Relaxed crystal structures

YCo2Zn10 (Fmmm), relaxed in r2SCAN:
{"group": "Fmmm", "cell": {"a": 4.894, "b": 12.26, "c": 12.577}, "sites": [["Y", "4a", 0, 0, 0], ["Co", "8e", 0.25, 0.25, 0], ["Zn", "8d", 0.25, 0, 0.25], ["Zn", "16m", 0, 0.1128, 0.3922], ["Zn", "16m", 0, 0.1804, 0.1696]]}

La8CoNi2 (C2/m), relaxed in r2SCAN:
{"group": "C2/m", "cell": {"a": 19.528, "b": 3.868, "c": 9.026, "beta": 93.48}, "sites": [["La", "4i", 0.1007, 0, 0.5467], ["La", "4i", 0.1547, 0, 0.9676], ["La", "4i", 0.2739, 0, 0.6677], ["La", "4i", 0.4883, 0, 0.8053], ["Co", "2a", 0, 0, 0], ["Ni", "4i", 0.33, 0, 0.27]]}

La8CoNi2 (Pbcm), relaxed in r2SCAN:
{"group": "Pbcm", "cell": {"a": 6.704, "b": 7.067, "c": 27.444}, "sites": [["La", "4c", 0.9336, 0.25, 0], ["La", "8e", 0.6029, 0.6027, 0.0595], ["La", "8e", 0.0688, 0.7195, 0.1338], ["La", "8e", 0.4292, 0.422, 0.1834], ["La", "4d", 0.8868, 0.4914, 0.25], ["Co", "4d", 0.2986, 0.7058, 0.25], ["Ni", "8e", 0.1979, 0.4479, 0.0663]]}

Sc5ZrCo4 (Cm), relaxed in r2SCAN:
{"group": "Cm", "cell": {"a": 12.84, "b": 3.281, "c": 8.811, "beta": 104.3}, "sites": [["Zr", "2a", 0.1322, 0, 0.9972], ["Sc", "2a", 0.8675, 0, 0.0034], ["Sc", "2a", 0.4061, 0, 0.3283], ["Sc", "2a", 0.5903, 0, 0.6703], ["Sc", "2a", 0.1482, 0, 0.3697], ["Sc", "2a", 0.8494, 0, 0.6334], ["Co", "2a", 0.5352, 0, 0.1553], ["Co", "2a", 0.4665, 0, 0.8479], ["Co", "2a", 0.7475, 0, 0.2273], ["Co", "2a", 0.2483, 0, 0.775]]}
